Relaxed structures: Fm-3m SrS(100) on P-4m2 AlGaAs2(100) [zincblende (110)]

6 cells of SrS(100) on 5 of AlGaAs2(100), with [01-3] along [02-1]; the film is strained by +4.9% and −0.8% in the plane and −0.5% along its normal. The learned potential PET-MAD placed the film on the substrate, for up to three pairs of terminations. DFT then relaxed up to 6 Å on each side of the interface, with the rest of the substrate held and the rest of the film rigid, and the same atoms of each slab alone.

The interface (30 Al, 60 As, 30 Ga, 36 S and 36 Sr atoms), relaxed in r2SCAN+rVV10:
192
Lattice="-7.9918 5.6719 0 -3.9959 -11.3438 0 0 0 53.76" pbc="T T F"
As -5.997 -7.261 6.81
As -9.993 -1.589 6.81
As -5.997 -1.589 6.81
As -2.001 -1.589 6.81
As -5.997 4.082 6.81
Ga -7.995 -6.09 7.502
Ga -3.999 -6.09 7.502
Ga -7.995 -0.418 7.502
Ga -3.999 -0.418 7.502
Ga -7.995 5.254 7.502
Al -5.994 -8.497 8.941
Al -9.99 -2.825 8.941
Al -5.994 -2.825 8.941
Al -1.998 -2.825 8.941
Al -5.994 2.846 8.941
As -3.998 -9.912 9.059
As -7.994 -4.241 9.059
As -3.998 -4.24 9.059
As -7.994 1.431 9.059
As -3.998 1.431 9.059
As -5.991 -7.128 11.014
As -9.987 -1.456 11.014
As -5.991 -1.456 11.014
As -1.995 -1.456 11.014
As -5.991 4.216 11.014
Ga -7.988 -5.69 11.057
Ga -3.992 -5.69 11.057
Ga -7.988 -0.018 11.057
Ga -3.992 -0.018 11.057
Ga -7.988 5.654 11.057
As -3.996 -9.923 13.035
Al -5.994 -8.508 13.035
As -7.992 -4.251 13.035
As -3.996 -4.251 13.035
Al -9.99 -2.836 13.035
Al -5.994 -2.836 13.035
Al -1.998 -2.836 13.035
As -7.992 1.421 13.035
As -3.996 1.421 13.035
Al -5.994 2.836 13.035
As -5.994 -7.093 15.033
Ga -7.992 -5.672 15.033
Ga -3.996 -5.672 15.033
As -9.99 -1.421 15.033
As -5.994 -1.421 15.033
As -1.998 -1.421 15.033
Ga -7.992 0 15.033
Ga -3.996 0 15.033
Ga 0 0 15.033
As -5.994 4.251 15.033
As -3.996 -9.923 17.031
Al -5.994 -8.508 17.031
As -7.992 -4.251 17.031
As -3.996 -4.251 17.031
Al -9.99 -2.836 17.031
Al -5.994 -2.836 17.031
Al -1.998 -2.836 17.031
As -7.992 1.421 17.031
As -3.996 1.421 17.031
Al -5.994 2.836 17.031
As -5.994 -7.093 19.029
Ga -7.992 -5.672 19.029
Ga -3.996 -5.672 19.029
As -9.99 -1.421 19.029
As -5.994 -1.421 19.029
As -1.998 -1.421 19.029
Ga -7.992 0 19.029
Ga -3.996 0 19.029
Ga 0 0 19.029
As -5.994 4.251 19.029
As -3.996 -9.923 21.027
Al -5.994 -8.508 21.027
As -7.992 -4.251 21.027
As -3.996 -4.251 21.027
Al -9.99 -2.836 21.027
Al -5.994 -2.836 21.027
Al -1.998 -2.836 21.027
As -7.992 1.421 21.027
As -3.996 1.421 21.027
Al -5.994 2.836 21.027
As -5.994 -7.093 23.025
Ga -7.992 -5.672 23.025
Ga -3.996 -5.672 23.025
As -9.99 -1.421 23.025
As -5.994 -1.421 23.025
As -1.998 -1.421 23.025
Ga -7.992 0 23.025
Ga -3.996 0 23.025
Ga 0 0 23.025
As -5.994 4.251 23.025
As -3.997 -9.931 25.026
Al -6.016 -8.534 24.985
As -7.978 -4.205 24.982
As -4.004 -4.225 25
Al -9.987 -2.82 25.004
As -7.991 1.374 25.049
As -4.008 1.357 25.048
Al -6.003 2.785 24.968
Al -5.987 -2.77 25.125
Al -1.983 -2.846 25.051
As -9.998 -7.061 26.906
As -5.997 -6.995 26.912
Ga -8.033 -5.638 26.941
Ga -3.961 -5.615 27.005
As -9.938 -1.35 26.993
Ga -0.069 -0.043 27.015
As -2.006 -1.499 27.111
Ga -3.992 -0.077 27.083
Ga -7.882 0.05 27.149
As -6 -1.525 27.314
Al -6 -8.841 28.408
Al -10.036 -3.28 28.402
Al -5.927 2.503 28.502
As -4.05 -10.048 29.088
As -8.148 -4.563 29.121
As -3.932 -4.422 29.064
As -3.945 1.294 29.135
Al -2.056 -2.842 29.208
As -7.922 1.418 29.221
Al -6.073 -3.301 29.293
S -2.379 -1.793 31.269
S -6.394 -3.18 31.659
Sr -5.876 -0.299 31.743
Sr -5.63 -10.141 31.903
Sr -7.707 -6.289 31.945
S -4.746 -7.322 32.038
Sr -9.8 -2.574 32.042
Sr -3.586 -4.58 32.059
Sr -7.576 3.123 32.067
S -10.616 -5.42 32.181
S -8.766 0.184 32.24
S -4.696 2.329 32.176
S -5.607 -0.637 34.899
Sr -4.703 -7.288 34.981
S -7.614 -6.251 34.974
Sr -10.652 -5.388 35.03
S -3.71 -4.399 35.008
Sr -6.637 -3.428 34.965
S -9.641 -2.565 35.001
Sr -2.678 -1.605 35.032
S -1.697 1.189 34.953
Sr -4.641 2.21 35.024
S -7.728 3.132 35.023
Sr -8.648 0.276 35.054
Sr -5.665 -10.097 37.988
S -4.666 -7.261 37.988
Sr -7.663 -6.316 37.988
S -10.66 -5.371 37.988
Sr -3.667 -4.426 37.988
S -6.664 -3.48 37.988
Sr -9.661 -2.535 37.988
S -2.668 -1.59 37.988
Sr -5.665 -0.644 37.988
S -8.662 0.301 37.988
S -4.666 2.192 37.988
Sr -7.663 3.137 37.988
S -5.665 -10.097 40.986
Sr -4.666 -7.261 40.986
S -7.663 -6.316 40.986
Sr -10.66 -5.371 40.986
S -3.667 -4.426 40.986
Sr -6.664 -3.48 40.986
S -9.661 -2.535 40.986
Sr -2.668 -1.59 40.986
S -5.665 -0.644 40.986
Sr -8.662 0.301 40.986
Sr -4.666 2.192 40.986
S -7.663 3.137 40.986
Sr -5.657 -10.096 43.989
S -4.665 -7.258 43.975
Sr -7.655 -6.315 43.989
S -10.659 -5.368 43.975
Sr -3.659 -4.425 43.989
S -6.663 -3.477 43.975
Sr -9.653 -2.534 43.989
S -2.667 -1.586 43.975
Sr -5.657 -0.643 43.989
S -8.661 0.304 43.975
S -4.665 2.195 43.975
Sr -7.655 3.138 43.989
Sr -4.663 -7.263 46.907
Sr -10.656 -5.373 46.907
Sr -6.661 -3.482 46.907
Sr -2.665 -1.592 46.907
Sr -8.659 0.299 46.907
Sr -4.663 2.19 46.907
S -5.662 -10.099 46.957
S -7.66 -6.318 46.957
S -3.664 -4.427 46.957
S -9.658 -2.536 46.957
S -5.662 -0.646 46.957
S -7.659 3.136 46.957

The strained slab of Fm-3m SrS(100) alone (36 S and 36 Sr atoms), relaxed in r2SCAN+rVV10:
72
Lattice="-7.9918 5.6719 0 -3.9959 -11.3438 0 0 0 28" pbc="T T F"
S -4.662 -7.269 6.527
S -10.653 -5.378 6.529
S -6.661 -3.488 6.53
S -2.663 -1.596 6.53
S -8.659 0.291 6.531
S -4.659 2.181 6.531
Sr -5.665 -10.104 6.58
Sr -7.66 -6.325 6.58
Sr -3.663 -4.434 6.58
Sr -9.658 -2.544 6.58
Sr -5.664 -0.653 6.582
Sr -7.658 3.129 6.58
S -5.664 -10.104 9.514
Sr -4.662 -7.268 9.497
S -7.663 -6.321 9.516
Sr -10.655 -5.378 9.499
S -3.666 -4.43 9.516
Sr -6.659 -3.487 9.499
S -9.657 -2.542 9.515
Sr -2.664 -1.595 9.498
S -5.663 -0.649 9.515
Sr -8.658 0.294 9.498
Sr -4.662 2.184 9.498
S -7.661 3.131 9.515
Sr -5.665 -10.102 12.504
S -4.666 -7.266 12.504
Sr -7.663 -6.321 12.504
S -10.66 -5.376 12.504
Sr -3.667 -4.431 12.504
S -6.664 -3.485 12.504
Sr -9.661 -2.54 12.504
S -2.668 -1.595 12.504
Sr -5.665 -0.649 12.504
S -8.662 0.296 12.504
S -4.666 2.187 12.504
Sr -7.663 3.132 12.504
S -5.665 -10.102 15.502
Sr -4.666 -7.266 15.502
S -7.663 -6.321 15.502
Sr -10.66 -5.376 15.502
S -3.667 -4.431 15.502
Sr -6.664 -3.485 15.502
S -9.661 -2.54 15.502
Sr -2.668 -1.595 15.502
S -5.665 -0.649 15.502
Sr -8.662 0.296 15.502
Sr -4.666 2.187 15.502
S -7.663 3.132 15.502
Sr -5.657 -10.101 18.505
S -4.665 -7.263 18.491
Sr -7.655 -6.32 18.505
S -10.659 -5.373 18.491
Sr -3.659 -4.43 18.505
S -6.663 -3.482 18.491
Sr -9.653 -2.539 18.505
S -2.667 -1.592 18.491
Sr -5.657 -0.648 18.505
S -8.661 0.299 18.491
S -4.665 2.19 18.491
Sr -7.655 3.133 18.505
Sr -4.663 -7.269 21.423
Sr -10.656 -5.378 21.423
Sr -6.66 -3.487 21.423
Sr -2.665 -1.597 21.423
Sr -8.659 0.294 21.423
Sr -4.663 2.185 21.423
S -5.662 -10.104 21.474
S -7.659 -6.323 21.474
S -3.664 -4.432 21.474
S -9.658 -2.541 21.474
S -5.662 -0.651 21.474
S -7.66 3.131 21.474

The interface (30 Al, 60 As, 30 Ga, 36 S and 36 Sr atoms), relaxed in r2SCAN+rVV10:
192
Lattice="-7.9918 5.6719 0 -3.9959 -11.3438 0 0 0 53.76" pbc="T T F"
As -4.005 -10.103 6.666
As -8.001 -4.431 6.666
As -4.005 -4.431 6.666
As -8.001 1.241 6.666
As -4.005 1.241 6.666
Al -6.002 -8.917 7.323
Al -9.998 -3.245 7.323
Al -6.002 -3.245 7.323
Al -2.006 -3.245 7.323
Al -6.002 2.427 7.323
Ga -3.996 -11.322 8.813
Ga -7.992 -5.65 8.813
Ga -3.996 -5.65 8.813
Ga -7.992 0.022 8.813
Ga -3.996 0.022 8.813
As -9.991 -7.084 8.905
As -5.995 -7.084 8.905
As -9.991 -1.412 8.905
As -5.995 -1.412 8.905
As -1.999 -1.412 8.905
As -3.999 -9.939 10.88
Al -5.996 -8.516 10.905
As -7.995 -4.267 10.88
As -3.999 -4.267 10.88
Al -9.992 -2.844 10.905
Al -5.996 -2.844 10.905
Al -2 -2.844 10.905
As -7.995 1.404 10.88
As -3.999 1.405 10.88
Al -5.996 2.828 10.905
As -5.994 -7.093 12.891
Ga -7.992 -5.672 12.891
Ga -3.996 -5.672 12.891
As -9.99 -1.421 12.891
As -5.994 -1.421 12.891
As -1.998 -1.421 12.891
Ga -7.992 0 12.891
Ga -3.996 0 12.891
Ga 0 0 12.891
As -5.994 4.251 12.891
As -3.996 -9.923 14.888
Al -5.994 -8.508 14.888
As -7.992 -4.251 14.888
As -3.996 -4.251 14.888
Al -9.99 -2.836 14.888
Al -5.994 -2.836 14.888
Al -1.998 -2.836 14.888
As -7.992 1.421 14.888
As -3.996 1.421 14.888
Al -5.994 2.836 14.888
As -5.994 -7.093 16.887
Ga -7.992 -5.672 16.887
Ga -3.996 -5.672 16.887
As -9.99 -1.421 16.887
As -5.994 -1.421 16.887
As -1.998 -1.421 16.887
Ga -7.992 0 16.887
Ga -3.996 0 16.887
Ga 0 0 16.887
As -5.994 4.251 16.887
As -3.996 -9.923 18.884
Al -5.994 -8.508 18.884
As -7.992 -4.251 18.884
As -3.996 -4.251 18.884
Al -9.99 -2.836 18.884
Al -5.994 -2.836 18.884
Al -1.998 -2.836 18.884
As -7.992 1.421 18.884
As -3.996 1.421 18.884
Al -5.994 2.836 18.884
As -5.994 -7.093 20.882
Ga -7.992 -5.672 20.882
Ga -3.996 -5.672 20.882
As -9.99 -1.421 20.882
As -5.994 -1.421 20.882
As -1.998 -1.421 20.882
Ga -7.992 0 20.882
Ga -3.996 0 20.882
Ga 0 0 20.882
As -5.994 4.251 20.882
As -3.996 -9.923 22.88
Al -5.994 -8.508 22.88
As -7.992 -4.251 22.88
As -3.996 -4.251 22.88
Al -9.99 -2.836 22.88
Al -5.994 -2.836 22.88
Al -1.998 -2.836 22.88
As -7.992 1.421 22.88
As -3.996 1.421 22.88
Al -5.994 2.836 22.88
Ga -7.991 -0.034 24.841
Ga -4.003 -0.026 24.838
Ga -7.992 5.657 24.848
As -9.979 -7.091 24.884
As -5.978 -7.086 24.877
Ga -7.979 -5.665 24.876
Ga -3.983 -5.652 24.94
As -5.991 -1.459 24.888
As -2.002 -1.452 24.907
As -9.993 -1.446 24.908
As -3.973 -9.88 26.834
As -7.994 1.445 26.811
As -3.996 1.476 26.8
Al -5.979 -8.477 26.896
As -7.968 -4.241 26.91
Al -2.045 -2.874 26.942
Al -5.927 -2.835 26.94
Al -6.019 2.86 26.908
As -3.999 -4.331 27.038
Al -9.953 -2.79 26.986
Ga -3.971 -0.375 28.313
Ga -8.006 5.273 28.333
Ga -7.949 -0.369 28.376
Ga -8.005 -6.118 28.455
As -6.009 -7.312 29.018
As -2.001 -1.56 29.02
As -5.939 -1.54 29.038
Ga -4.024 -5.842 29.094
As -9.917 -1.539 29.087
As -6.047 4.068 29.069
S -4.282 -5.168 31.376
Sr -3.348 -2.325 32.006
Sr -5.455 -8.131 32.079
Sr -7.532 -4.214 32.133
Sr -9.322 -0.559 32.129
S -2.461 0.472 32.144
S -8.362 -7.066 32.233
S -10.457 -3.405 32.212
Sr -5.432 1.418 32.161
S -8.379 2.276 32.158
Sr -7.38 5.109 32.16
S -6.435 -1.445 32.304
S -5.392 -8.035 35.092
Sr -8.398 -7.122 35.127
S -7.347 -4.3 35.099
Sr -10.429 -3.36 35.117
S -3.41 -2.439 35.058
S -9.474 -0.511 35.113
Sr -2.418 0.433 35.093
S -5.399 1.388 35.134
Sr -8.41 2.31 35.099
S -7.426 5.146 35.131
Sr -4.4 -5.235 35.164
Sr -6.387 -1.451 35.151
Sr -5.409 -8.076 38.108
S -8.406 -7.131 38.108
S -4.41 -5.24 38.108
Sr -7.407 -4.295 38.108
S -10.404 -3.349 38.108
Sr -3.411 -2.404 38.108
S -6.408 -1.459 38.108
Sr -9.405 -0.514 38.108
S -2.412 0.432 38.108
Sr -5.409 1.377 38.108
S -8.406 2.322 38.108
Sr -7.407 5.158 38.108
S -5.409 -8.076 41.106
Sr -8.406 -7.131 41.106
Sr -4.41 -5.24 41.106
S -7.407 -4.295 41.106
Sr -10.404 -3.349 41.106
S -3.411 -2.404 41.106
Sr -6.408 -1.459 41.106
S -9.405 -0.514 41.106
Sr -2.412 0.432 41.106
S -5.409 1.377 41.106
Sr -8.406 2.322 41.106
S -7.407 5.158 41.106
Sr -5.401 -8.075 44.108
S -8.405 -7.128 44.095
S -4.409 -5.237 44.095
Sr -7.399 -4.294 44.108
S -10.402 -3.346 44.095
Sr -3.403 -2.403 44.108
S -6.407 -1.456 44.095
Sr -9.396 -0.513 44.108
S -2.411 0.435 44.095
Sr -5.401 1.378 44.108
S -8.405 2.325 44.095
Sr -7.399 5.159 44.108
Sr -8.402 -7.133 47.026
Sr -4.407 -5.242 47.026
Sr -10.4 -3.352 47.026
Sr -6.404 -1.461 47.026
Sr -2.409 0.43 47.026
Sr -8.402 2.32 47.026
S -5.406 -8.078 47.077
S -7.403 -4.296 47.077
S -3.407 -2.406 47.077
S -9.401 -0.515 47.077
S -5.405 1.376 47.077
S -7.403 5.157 47.077
